Relaxed surfaces of LaCoSi (P4/nmm)

Miller indices refer to the conventional cell with roughly a = 4.1 Å, c = 7.2 Å. A slab's termination, or an adsorbate's site, needn't be the most stable one. Unless it was free, the lattice is the bulk crystal's, which may come from another functional.

A (001) slab (4 Co, 4 La and 4 Si atoms), relaxed in RPBE:
12
Lattice="5.6737 0 0 0 5.7901 0 0 0 20.2209" pbc="T T F"
La 1.418 0 7.831
La 4.255 2.895 7.831
Si 4.255 0 8.925
Si 1.418 2.895 8.925
Co 0 1.448 10.11
Co 2.837 1.448 10.11
Co 0 4.343 10.11
Co 2.837 4.343 10.11
Si 1.418 0 11.296
Si 4.255 2.895 11.296
La 4.255 0 12.39
La 1.418 2.895 12.39

A (001) slab with C added as an adsorbate (1 C, 4 Co, 4 La and 4 Si atoms), relaxed in RPBE with the first 8 atoms held:
13
Lattice="5.6737 0 0 0 5.7901 0 0 0 20.2209" pbc="T T F"
La 1.418 0 6.581
La 4.255 2.895 6.581
Si 4.255 0 7.675
Si 1.418 2.895 7.675
Co 0 1.448 8.86
Co 2.837 1.448 8.86
Co 0 4.343 8.86
Co 2.837 4.343 8.86
Si 4.266 2.882 10.049
Si 1.398 0.028 10.056
La 4.19 0.009 11.376
La 1.413 2.986 11.367
C 1.679 5.48 11.837

A (001) slab with C added as an adsorbate (1 C, 4 Co, 4 La and 4 Si atoms), relaxed in RPBE with the first 8 atoms held:
13
Lattice="5.6737 0 0 0 5.7901 0 0 0 20.2209" pbc="T T F"
La 1.418 0 6.581
La 4.255 2.895 6.581
Si 4.255 0 7.675
Si 1.418 2.895 7.675
Co 0 1.448 8.86
Co 2.837 1.448 8.86
Co 0 4.343 8.86
Co 2.837 4.343 8.86
Si 1.397 0 10.051
Si 4.265 2.895 10.05
La 4.2 0 11.383
La 1.426 2.895 11.353
C 1.601 0 11.864
